Relaxed structures from a DFT study of Mo(C6H6)2 adsorbed on β-Si3N4(0001) with 6.0 F and 6.0 NH per nm²

They can include metastable forms and reference structures, such as a clean host or a free molecule. Learned potentials proposed many of the starting structures, and made any amorphous part.

A slab (C12F9H39MoN60Si45), relaxed in r2SCAN+rVV10 with the first 60 atoms held:
166
Lattice="13.1581 0 0 -6.5791 11.3953 0 0 0 29" pbc="T T F"
H 10.907 0.976 5
H 6.859 1.361 5
H 1.971 1.461 5
H 4.328 4.775 5
H 0.28 5.159 5
H 8.55 5.26 5
H -2.251 8.573 5
H 6.859 8.957 5
H 1.971 9.058 5
H 4.546 1.866 5.36
H -0.657 2.727 5.36
H 9.268 3.005 5.359
H -2.033 5.664 5.36
H 5.922 6.525 5.36
H 2.689 6.803 5.359
H 4.546 9.463 5.36
H -0.657 10.323 5.36
H -3.89 10.602 5.359
N 8.772 0 6.197
Si 10.487 0.212 6.197
Si 7.731 1.379 6.197
Si 1.52 2.207 6.197
N -0.203 2.392 6.197
N 4.609 2.426 6.197
N 8.752 2.779 6.197
N 2.193 3.798 6.197
Si 3.908 4.011 6.197
Si 1.152 5.177 6.197
Si 8.099 6.006 6.197
N -1.97 6.225 6.197
N 6.376 6.191 6.197
N 2.173 6.577 6.197
N -4.386 7.597 6.197
Si -2.672 7.809 6.197
Si 7.731 8.975 6.197
Si 1.52 9.804 6.197
N -0.203 9.989 6.197
N 4.609 10.023 6.197
N -4.406 10.375 6.197
N 4.386 0 7.649
N 10.985 1.02 7.649
N 1.97 1.372 7.649
N 6.782 1.406 7.649
Si 5.059 1.591 7.649
Si -1.152 2.42 7.649
Si 9.251 3.586 7.649
N -2.193 3.799 7.649
N 4.406 4.818 7.649
N 0.203 5.205 7.649
N 8.549 5.171 7.649
Si -1.52 5.389 7.649
Si 5.427 6.218 7.649
Si 2.672 7.384 7.649
N 4.386 7.597 7.649
N -2.173 8.617 7.649
N 1.97 8.969 7.649
N 6.782 9.003 7.649
Si 5.059 9.188 7.649
Si -1.152 10.017 7.649
Si -3.908 11.183 7.649
N 8.772 0 9.103
Si 10.489 0.201 9.093
Si 7.739 1.385 9.092
Si 1.509 2.211 9.092
N -0.219 2.386 9.105
N 4.621 2.417 9.102
N 8.755 2.794 9.104
N 2.193 3.798 9.102
Si 3.909 4.001 9.091
Si 1.159 5.184 9.092
Si 8.088 6.01 9.091
N -1.958 6.214 9.104
N 6.36 6.185 9.107
N 2.176 6.593 9.106
N -4.387 7.598 9.102
Si -2.67 7.799 9.092
Si 7.738 8.983 9.092
Si 1.511 9.808 9.092
N -0.218 9.984 9.103
N 4.622 10.012 9.105
N -4.405 10.391 9.103
N 10.95 1.025 10.538
N 1.993 1.399 10.536
N 6.792 1.373 10.535
N 4.369 4.826 10.535
N 0.212 5.163 10.535
N 8.578 5.199 10.533
N -2.208 8.625 10.534
N 1.995 8.998 10.537
N 6.792 8.969 10.536
Si 5.076 1.587 10.567
Si -1.163 2.404 10.572
Si 9.243 3.602 10.57
Si -1.503 5.386 10.57
Si 5.418 6.202 10.578
Si 2.663 7.402 10.573
Si 5.075 9.185 10.575
Si -1.164 10.004 10.567
Si -3.915 11.2 10.568
N 4.384 0 10.666
N 10.964 3.797 10.674
N 4.386 7.596 10.678
N -0.143 2.35 11.947
N 4.606 2.494 11.94
N 8.683 2.748 11.947
N -1.962 6.3 11.945
N 2.097 6.548 11.945
N -0.146 9.955 11.942
N -4.469 10.343 11.944
Si 10.462 0.228 11.984
Si 7.724 1.353 11.982
Si 1.543 2.218 11.981
Si 3.882 4.022 11.974
Si 1.146 5.151 11.98
Si 8.13 6.018 11.976
N 6.442 6.14 11.953
Si -2.69 7.827 11.979
Si 7.73 8.949 11.977
Si 1.54 9.819 11.98
N 4.605 10.092 11.951
N 8.769 0.003 12.134
N 2.19 3.799 12.131
N -4.383 7.598 12.131
H 4.625 1.967 12.805
H -0.611 2.586 12.814
H 9.137 3.02 12.81
H -1.941 5.775 12.81
H 5.984 6.359 12.833
H 2.462 6.892 12.827
H 4.574 9.553 12.809
H -0.612 10.192 12.809
H -4.022 10.622 12.808
F 4.353 4.848 13.249
F 8.654 5.201 13.245
F 10.92 1.076 13.255
F 6.763 1.333 13.255
F 2.046 1.402 13.256
F 0.193 5.128 13.26
F -2.235 8.67 13.255
F 6.774 8.926 13.251
F 2.027 9 13.255
H 4.408 7.45 13.832
H 6.622 4.652 14.594
H 2.693 5.934 14.88
C 4.176 7.534 14.891
H 5.608 9.131 15.247
C 3.195 6.69 15.473
C 6.51 4.891 15.644
H 8.05 6.422 15.644
C 4.849 8.496 15.686
H 4.913 3.455 15.95
C 7.319 5.889 16.241
C 5.545 4.203 16.416
Mo 5.129 6.433 16.626
C 2.898 6.802 16.853
C 4.553 8.599 17.066
H 2.163 6.144 17.301
C 7.171 6.189 17.618
C 3.582 7.751 17.651
H 5.082 9.32 17.678
C 5.395 4.502 17.793
H 7.784 6.956 18.076
H 4.647 3.983 18.381
C 6.213 5.491 18.394
H 3.367 7.823 18.711
H 6.089 5.728 19.444

A slab (C12F9H39MoN60Si45), relaxed in r2SCAN+rVV10 with the first 60 atoms held:
166
Lattice="13.1581 0 0 -6.5791 11.3953 0 0 0 29" pbc="T T F"
H 10.907 0.976 5
H 6.859 1.361 5
H 1.971 1.461 5
H 4.328 4.775 5
H 0.28 5.159 5
H 8.55 5.26 5
H -2.251 8.573 5
H 6.859 8.957 5
H 1.971 9.058 5
H 4.546 1.866 5.36
H -0.657 2.727 5.36
H 9.268 3.005 5.359
H -2.033 5.664 5.36
H 5.922 6.525 5.36
H 2.689 6.803 5.359
H 4.546 9.463 5.36
H -0.657 10.323 5.36
H -3.89 10.602 5.359
N 8.772 0 6.197
Si 10.487 0.212 6.197
Si 7.731 1.379 6.197
Si 1.52 2.207 6.197
N -0.203 2.392 6.197
N 4.609 2.426 6.197
N 8.752 2.779 6.197
N 2.193 3.798 6.197
Si 3.908 4.011 6.197
Si 1.152 5.177 6.197
Si 8.099 6.006 6.197
N -1.97 6.225 6.197
N 6.376 6.191 6.197
N 2.173 6.577 6.197
N -4.386 7.597 6.197
Si -2.672 7.809 6.197
Si 7.731 8.975 6.197
Si 1.52 9.804 6.197
N -0.203 9.989 6.197
N 4.609 10.023 6.197
N -4.406 10.375 6.197
N 4.386 0 7.649
N 10.985 1.02 7.649
N 1.97 1.372 7.649
N 6.782 1.406 7.649
Si 5.059 1.591 7.649
Si -1.152 2.42 7.649
Si 9.251 3.586 7.649
N -2.193 3.799 7.649
N 4.406 4.818 7.649
N 0.203 5.205 7.649
N 8.549 5.171 7.649
Si -1.52 5.389 7.649
Si 5.427 6.218 7.649
Si 2.672 7.384 7.649
N 4.386 7.597 7.649
N -2.173 8.617 7.649
N 1.97 8.969 7.649
N 6.782 9.003 7.649
Si 5.059 9.188 7.649
Si -1.152 10.017 7.649
Si -3.908 11.183 7.649
N 8.771 0.001 9.103
Si 10.488 0.202 9.092
Si 7.738 1.386 9.092
Si 1.51 2.211 9.092
N -0.218 2.388 9.103
N 4.622 2.415 9.105
N 8.754 2.795 9.103
N 2.194 3.799 9.103
Si 3.91 4 9.094
Si 1.16 5.184 9.092
Si 8.088 6.01 9.092
N -1.958 6.216 9.103
N 6.36 6.185 9.104
N 2.177 6.592 9.104
N -4.386 7.597 9.103
Si -2.669 7.8 9.092
Si 7.739 8.982 9.093
Si 1.509 9.808 9.091
N -0.219 9.984 9.107
N 4.622 10.013 9.104
N -4.402 10.391 9.106
N 10.95 1.028 10.535
N 1.994 1.401 10.537
N 6.793 1.374 10.536
N 4.373 4.824 10.538
N 0.213 5.172 10.535
N 8.573 5.198 10.536
N -2.209 8.626 10.537
N 1.998 8.996 10.532
N 6.792 8.963 10.536
Si 5.075 1.589 10.574
Si -1.165 2.408 10.566
Si 9.243 3.604 10.568
Si -1.503 5.386 10.566
Si 5.417 6.203 10.572
Si 2.665 7.4 10.57
Si 5.077 9.185 10.57
Si -1.161 10.003 10.578
Si -3.916 11.2 10.574
N 4.386 0 10.678
N 10.963 3.799 10.665
N 4.386 7.596 10.674
N -0.148 2.361 11.941
N 4.604 2.496 11.95
N 8.691 2.746 11.943
N 6.438 6.151 11.947
N -1.973 6.292 11.94
N 2.106 6.545 11.945
N 4.617 10.098 11.945
N -4.478 10.347 11.947
Si 10.468 0.23 11.98
Si 7.731 1.353 11.978
Si 1.538 2.223 11.979
Si 3.883 4.027 11.984
Si 1.145 5.152 11.982
Si 8.125 6.018 11.981
Si -2.694 7.822 11.977
Si 7.726 8.95 11.981
Si 1.551 9.816 11.975
N -0.137 9.945 11.953
N 8.776 0.001 12.132
N 2.19 3.801 12.133
N -4.386 7.599 12.134
H 4.562 1.953 12.805
H -0.615 2.587 12.81
H 9.13 3.031 12.809
H -1.942 5.77 12.807
H 5.971 6.387 12.813
H 2.554 6.823 12.81
H 4.643 9.575 12.812
H -0.593 10.174 12.831
H -4.111 10.687 12.829
F 2.071 8.996 13.241
F 10.925 1.071 13.256
F 6.779 1.334 13.253
F 2.017 1.403 13.255
F 4.343 4.872 13.255
F 0.185 5.134 13.255
F 8.625 5.2 13.256
F -2.217 8.643 13.255
F 6.772 8.927 13.259
H -2.204 11.284 13.781
H 0.051 8.565 14.692
C 4.139 0.014 14.834
H -3.759 9.677 14.928
H 5.415 1.759 15.087
H 1.418 10.577 15.304
C -3.332 10.51 15.474
C 4.718 1.083 15.566
C 0.036 8.947 15.706
C 0.81 10.083 16.053
H -1.376 7.456 16.404
Mo -1.365 10.514 16.609
C -0.772 8.313 16.679
C -3.627 10.67 16.85
C 4.423 1.235 16.942
H -4.289 9.969 17.343
C 0.782 10.577 17.381
H 4.886 2.035 17.506
H 7.947 0.053 17.647
C 3.546 0.329 17.586
C -0.801 8.808 18.006
C -0.02 9.938 18.357
H 3.335 0.438 18.643
H -1.427 8.329 18.75
H -0.051 10.324 19.369

A slab (C12F9H39MoN60Si45), relaxed in r2SCAN+rVV10 with the first 60 atoms held:
166
Lattice="13.1581 0 0 -6.5791 11.3953 0 0 0 29" pbc="T T F"
H 10.907 0.976 5
H 6.859 1.361 5
H 1.971 1.461 5
H 4.328 4.775 5
H 0.28 5.159 5
H 8.55 5.26 5
H -2.251 8.573 5
H 6.859 8.957 5
H 1.971 9.058 5
H 4.546 1.866 5.36
H -0.657 2.727 5.36
H 9.268 3.005 5.359
H -2.033 5.664 5.36
H 5.922 6.525 5.36
H 2.689 6.803 5.359
H 4.546 9.463 5.36
H -0.657 10.323 5.36
H -3.89 10.602 5.359
N 8.772 0 6.197
Si 10.487 0.212 6.197
Si 7.731 1.379 6.197
Si 1.52 2.207 6.197
N -0.203 2.392 6.197
N 4.609 2.426 6.197
N 8.752 2.779 6.197
N 2.193 3.798 6.197
Si 3.908 4.011 6.197
Si 1.152 5.177 6.197
Si 8.099 6.006 6.197
N -1.97 6.225 6.197
N 6.376 6.191 6.197
N 2.173 6.577 6.197
N -4.386 7.597 6.197
Si -2.672 7.809 6.197
Si 7.731 8.975 6.197
Si 1.52 9.804 6.197
N -0.203 9.989 6.197
N 4.609 10.023 6.197
N -4.406 10.375 6.197
N 4.386 0 7.649
N 10.985 1.02 7.649
N 1.97 1.372 7.649
N 6.782 1.406 7.649
Si 5.059 1.591 7.649
Si -1.152 2.42 7.649
Si 9.251 3.586 7.649
N -2.193 3.799 7.649
N 4.406 4.818 7.649
N 0.203 5.205 7.649
N 8.549 5.171 7.649
Si -1.52 5.389 7.649
Si 5.427 6.218 7.649
Si 2.672 7.384 7.649
N 4.386 7.597 7.649
N -2.173 8.617 7.649
N 1.97 8.969 7.649
N 6.782 9.003 7.649
Si 5.059 9.188 7.649
Si -1.152 10.017 7.649
Si -3.908 11.183 7.649
N 8.772 0 9.103
Si 10.488 0.202 9.092
Si 7.738 1.385 9.092
Si 1.51 2.211 9.092
N -0.218 2.387 9.103
N 4.621 2.415 9.106
N 8.756 2.793 9.103
N 2.193 3.798 9.103
Si 3.909 4 9.093
Si 1.16 5.184 9.092
Si 8.089 6.01 9.092
N -1.957 6.215 9.103
N 6.36 6.185 9.104
N 2.176 6.593 9.105
N -4.386 7.597 9.103
Si -2.669 7.799 9.091
Si 7.739 8.982 9.091
Si 1.509 9.808 9.093
N -0.219 9.983 9.105
N 4.621 10.013 9.104
N -4.403 10.392 9.107
N 10.951 1.028 10.536
N 1.995 1.399 10.536
N 6.794 1.37 10.537
N 4.367 4.83 10.536
N 0.215 5.17 10.536
N 8.574 5.196 10.535
N -2.208 8.625 10.535
N 1.993 8.996 10.538
N 6.792 8.964 10.532
Si 5.078 1.588 10.573
Si -1.163 2.406 10.568
Si 9.246 3.602 10.568
Si -1.501 5.386 10.568
Si 5.416 6.205 10.57
Si 2.664 7.401 10.572
Si 5.076 9.186 10.57
Si -1.161 10.003 10.575
Si -3.917 11.198 10.578
N 4.385 -0.001 10.678
N -2.192 3.799 10.667
N 4.385 7.598 10.674
N -0.142 2.358 11.942
N 4.619 2.503 11.946
N 8.694 2.744 11.942
N 6.437 6.146 11.945
N -1.967 6.295 11.943
N 2.106 6.545 11.947
N 4.617 10.098 11.946
Si 10.467 0.231 11.982
Si 7.732 1.353 11.98
Si 1.544 2.223 11.976
Si 3.888 4.028 11.981
Si 1.148 5.151 11.981
Si 8.123 6.012 11.98
Si -2.695 7.822 11.975
Si 7.725 8.941 11.976
Si 1.547 9.816 11.983
N -0.14 9.954 11.95
N -4.482 10.342 11.954
N 8.776 0.001 12.133
N 2.195 3.801 12.132
N 8.771 7.593 12.13
H 4.713 2.005 12.824
H -0.609 2.597 12.808
H 9.126 3.033 12.811
H -1.944 5.771 12.809
H 5.971 6.388 12.811
H 2.542 6.834 12.814
H 4.631 9.571 12.811
H -0.593 10.237 12.812
H -4.061 10.627 12.833
F -2.236 8.659 13.248
F 6.756 8.897 13.243
F 10.932 1.072 13.255
F 6.779 1.342 13.254
F 2.029 1.404 13.251
F 4.346 4.864 13.26
F 0.19 5.125 13.256
F 8.624 5.197 13.255
F 2.051 8.996 13.254
H -2.295 11.378 13.857
H -5.827 10.929 14.562
C 4.467 0.128 14.918
H 3.873 2.226 14.915
H -1.501 9.466 15.268
C 4.25 1.4 15.507
H 8.08 8.784 15.617
C -5.586 10.895 15.617
C -1.652 10.441 15.712
H 0.59 1.609 15.923
C -5.165 9.683 16.217
C 0.892 0.679 16.392
Mo -3.57 11.27 16.634
C 4.484 1.585 16.892
C -1.428 10.628 17.097
H 4.302 2.552 17.345
C -4.856 9.649 17.599
C 4.928 0.5 17.688
H -1.098 9.796 17.707
C 1.201 0.647 17.774
H -4.529 8.724 18.059
H 1.131 1.55 18.367
C -4.968 10.827 18.378
H 5.087 0.638 18.751
H -4.723 10.804 19.433

A slab (C12F9H39MoN60Si45), relaxed in r2SCAN+rVV10 with the first 60 atoms held:
166
Lattice="13.1581 0 0 -6.5791 11.3953 0 0 0 29" pbc="T T F"
H 10.907 0.976 5
H 6.859 1.361 5
H 1.971 1.461 5
H 4.328 4.775 5
H 0.28 5.159 5
H 8.55 5.26 5
H -2.251 8.573 5
H 6.859 8.957 5
H 1.971 9.058 5
H 4.546 1.866 5.36
H -0.657 2.727 5.36
H 9.268 3.005 5.359
H -2.033 5.664 5.36
H 5.922 6.525 5.36
H 2.689 6.803 5.359
H 4.546 9.463 5.36
H -0.657 10.323 5.36
H -3.89 10.602 5.359
N 8.772 0 6.197
Si 10.487 0.212 6.197
Si 7.731 1.379 6.197
Si 1.52 2.207 6.197
N -0.203 2.392 6.197
N 4.609 2.426 6.197
N 8.752 2.779 6.197
N 2.193 3.798 6.197
Si 3.908 4.011 6.197
Si 1.152 5.177 6.197
Si 8.099 6.006 6.197
N -1.97 6.225 6.197
N 6.376 6.191 6.197
N 2.173 6.577 6.197
N -4.386 7.597 6.197
Si -2.672 7.809 6.197
Si 7.731 8.975 6.197
Si 1.52 9.804 6.197
N -0.203 9.989 6.197
N 4.609 10.023 6.197
N -4.406 10.375 6.197
N 4.386 0 7.649
N 10.985 1.02 7.649
N 1.97 1.372 7.649
N 6.782 1.406 7.649
Si 5.059 1.591 7.649
Si -1.152 2.42 7.649
Si 9.251 3.586 7.649
N -2.193 3.799 7.649
N 4.406 4.818 7.649
N 0.203 5.205 7.649
N 8.549 5.171 7.649
Si -1.52 5.389 7.649
Si 5.427 6.218 7.649
Si 2.672 7.384 7.649
N 4.386 7.597 7.649
N -2.173 8.617 7.649
N 1.97 8.969 7.649
N 6.782 9.003 7.649
Si 5.059 9.188 7.649
Si -1.152 10.017 7.649
Si -3.908 11.183 7.649
N 8.772 0 9.103
Si 10.488 0.202 9.092
Si 7.738 1.385 9.092
Si 1.51 2.211 9.091
N -0.218 2.387 9.103
N 4.621 2.416 9.105
N 8.755 2.794 9.103
N 2.193 3.799 9.103
Si 3.909 4.001 9.093
Si 1.16 5.184 9.092
Si 8.089 6.01 9.092
N -1.957 6.215 9.103
N 6.36 6.186 9.104
N 2.176 6.593 9.105
N -4.386 7.597 9.103
Si -2.669 7.8 9.092
Si 7.739 8.983 9.092
Si 1.509 9.808 9.093
N -0.219 9.984 9.105
N 4.621 10.013 9.104
N -4.403 10.392 9.107
N 10.951 1.028 10.536
N 1.996 1.4 10.534
N 6.794 1.37 10.536
N 4.367 4.831 10.535
N 0.214 5.171 10.536
N 8.573 5.197 10.535
N -2.208 8.626 10.536
N 1.992 8.996 10.538
N 6.792 8.964 10.534
Si 5.077 1.589 10.573
Si -1.164 2.408 10.567
Si 9.244 3.603 10.568
Si -1.502 5.388 10.569
Si 5.416 6.206 10.57
Si 2.664 7.402 10.572
Si 5.077 9.186 10.571
Si -1.162 10.005 10.574
Si -3.917 11.199 10.577
N 4.385 0 10.677
N -2.194 3.8 10.668
N 4.385 7.598 10.674
N -0.143 2.361 11.94
N 4.619 2.504 11.945
N 8.691 2.745 11.943
N 6.437 6.149 11.945
N -1.967 6.297 11.944
N 2.106 6.546 11.947
N 4.617 10.099 11.947
Si 10.467 0.232 11.982
Si 7.731 1.352 11.98
Si 1.543 2.225 11.973
Si 3.888 4.029 11.98
Si 1.148 5.152 11.98
Si 8.124 6.014 11.98
Si -2.694 7.824 11.977
Si 7.726 8.943 11.978
Si 1.546 9.817 11.984
N -0.141 9.956 11.95
N -4.483 10.344 11.953
N 8.775 0.001 12.133
N 2.195 3.802 12.131
N 8.772 7.595 12.13
H 4.717 2.008 12.824
H -0.609 2.599 12.807
H 9.123 3.034 12.812
H -1.944 5.772 12.809
H 5.971 6.388 12.812
H 2.541 6.835 12.814
H 4.629 9.572 12.811
H -0.596 10.237 12.812
H -4.077 10.641 12.835
F 2.024 1.404 13.246
F 6.762 8.904 13.25
F 10.932 1.073 13.255
F 6.776 1.338 13.253
F 4.346 4.865 13.259
F 0.191 5.125 13.256
F 8.624 5.198 13.255
F -2.234 8.662 13.252
F 2.05 8.997 13.254
H 4.21 0.039 13.878
H -5.925 10.981 14.569
C 4.377 0.208 14.939
H 3.833 2.32 14.872
H -1.648 9.542 15.348
C 4.183 1.5 15.49
C -5.698 11.02 15.627
H 0.509 1.756 15.782
H 7.932 8.907 15.78
C -1.781 10.531 15.767
C 0.79 0.856 16.317
C -5.304 9.846 16.315
Mo 2.892 0.038 16.645
C 4.404 1.718 16.872
C -1.57 10.751 17.149
H 4.24 2.701 17.296
C 4.811 0.644 17.703
C 1.083 0.916 17.702
C -5.011 9.904 17.701
H -1.269 9.928 17.786
H 1.022 1.86 18.23
H -4.703 9.009 18.228
C -5.112 11.135 18.394
H 4.961 0.808 18.763
H -4.874 11.181 19.45
